Relaxed surfaces of Nb2B3S (P-3m1)

Miller indices refer to the conventional cell with roughly a = 3.1 Å, c = 16.3 Å. A slab's termination, or an adsorbate's site, needn't be the most stable one. Unless it was free, the lattice is the bulk crystal's, which may come from another functional.

A (0001) slab (6 B, 4 Nb and 2 S atoms), relaxed in r2SCAN:
12
Lattice="3.1586 0 0 -1.5793 2.7354 0 0 0 27.8134" pbc="T T F"
S 0 1.824 7.394
Nb 0 0 9.042
B 1.579 0.912 10.64
B 0 1.824 10.625
Nb 0 0 12.267
B 1.579 0.912 13.92
B 0 1.824 13.894
Nb 0 0 15.547
B 1.579 0.912 17.188
B 0 1.824 17.173
Nb 0 0 18.771
S 1.579 0.912 20.42
